Relaxed structures from a DFT study of gaseous GaH(OEt); name: ethoxohydridogallium

They can include metastable forms and fragments. An ion may have rearranged or come apart. Learned potentials proposed many of the starting structures.

The neutral form of GaH(OEt) (2 C, 1 Ga, 6 H and 1 O atoms, doublet), relaxed in ωB97X-D3(BJ):
10
pbc="F F F"
Ga -1.115 -1.283 -1.641
H -2.178 -0.981 -2.791
C 0.097 0.338 1.26
C 0.77 0.222 -0.098
O -0.178 0.161 -1.145
H 0.839 0.452 2.055
H -0.57 1.203 1.277
H -0.496 -0.557 1.471
H 1.43 -0.656 -0.112
H 1.399 1.1 -0.278

The cation of GaH(OEt) (2 C, 1 Ga, 6 H and 1 O atoms, charge +1, singlet), relaxed in ωB97X-D3(BJ):
10
pbc="F F F"
Ga -0.464 -1.546 -1.15
H -1.322 -2.787 -1.185
C -0.227 0.385 0.901
C 0.685 0.769 -0.245
O 0.572 -0.209 -1.317
H -0.175 1.091 1.732
H -1.279 0.373 0.573
H 0.059 -0.596 1.313
H 1.733 0.785 0.053
H 0.418 1.734 -0.675

The anion of GaH(OEt) (2 C, 1 Ga, 6 H and 1 O atoms, charge -1, singlet), relaxed in ωB97X-D3(BJ):
10
pbc="F F F"
Ga -0.295 -1.413 -2.181
H -1.627 -1.543 -1.062
C 0.526 0.049 1.049
C -0.066 0.711 -0.196
O 0.433 0.155 -1.366
H 0.169 0.528 1.971
H 0.235 -1.006 1.069
H 1.619 0.106 1.022
H 0.17 1.792 -0.165
H -1.164 0.619 -0.141
